Relaxed structures: Fm-3m Cu(100) on Pmc21 ScAlN2(010) [wurtzite (10-10)]

8 cells of Cu(100) on 3 of ScAlN2(010), with [011] along [001]; the film is strained by −1.3% and −2.3% in the plane and +2.2% along its normal. The learned potential PET-MAD placed the film on the substrate, for up to three pairs of terminations. DFT then relaxed up to 6 Å on each side of the interface, with the rest of the substrate held and the rest of the film rigid, and the same atoms of each slab alone.

The strained slab of Fm-3m Cu(100) alone (Cu56), relaxed in r2SCAN+rVV10:
56
Lattice="0 4.9339 0 -9.9652 0 0 0 0 24" pbc="T T F"
Cu -9.172 0.316 6.629
Cu -6.681 0.316 6.629
Cu -4.189 0.316 6.629
Cu -1.698 0.316 6.629
Cu -9.172 2.783 6.629
Cu -6.681 2.783 6.629
Cu -4.189 2.783 6.629
Cu -1.698 2.783 6.629
Cu -7.927 1.55 8.39
Cu -5.436 1.55 8.39
Cu -2.945 1.55 8.39
Cu -0.453 1.55 8.39
Cu -7.927 4.017 8.39
Cu -5.436 4.017 8.39
Cu -2.945 4.017 8.39
Cu -0.453 4.017 8.39
Cu -9.173 0.316 10.202
Cu -6.682 0.316 10.202
Cu -4.19 0.316 10.202
Cu -1.699 0.316 10.202
Cu -9.173 2.784 10.202
Cu -6.682 2.784 10.202
Cu -4.19 2.784 10.202
Cu -1.699 2.784 10.202
Cu -7.927 1.55 11.999
Cu -5.436 1.55 11.999
Cu -2.944 1.55 11.999
Cu -0.453 1.55 11.999
Cu -7.927 4.017 11.999
Cu -5.436 4.017 11.999
Cu -2.944 4.017 11.999
Cu -0.453 4.017 11.999
Cu -9.172 0.317 13.796
Cu -6.68 0.317 13.796
Cu -4.189 0.317 13.796
Cu -1.698 0.317 13.796
Cu -9.172 2.784 13.796
Cu -6.68 2.784 13.796
Cu -4.189 2.784 13.796
Cu -1.698 2.784 13.796
Cu -7.927 1.548 15.61
Cu -5.436 1.548 15.61
Cu -2.945 1.548 15.61
Cu -0.453 1.548 15.61
Cu -7.927 4.015 15.61
Cu -5.436 4.015 15.61
Cu -2.945 4.015 15.61
Cu -0.453 4.015 15.61
Cu -9.172 0.315 17.371
Cu -6.681 0.315 17.371
Cu -4.189 0.315 17.371
Cu -1.698 0.315 17.371
Cu -9.172 2.782 17.371
Cu -6.681 2.782 17.371
Cu -4.189 2.782 17.371
Cu -1.698 2.782 17.371
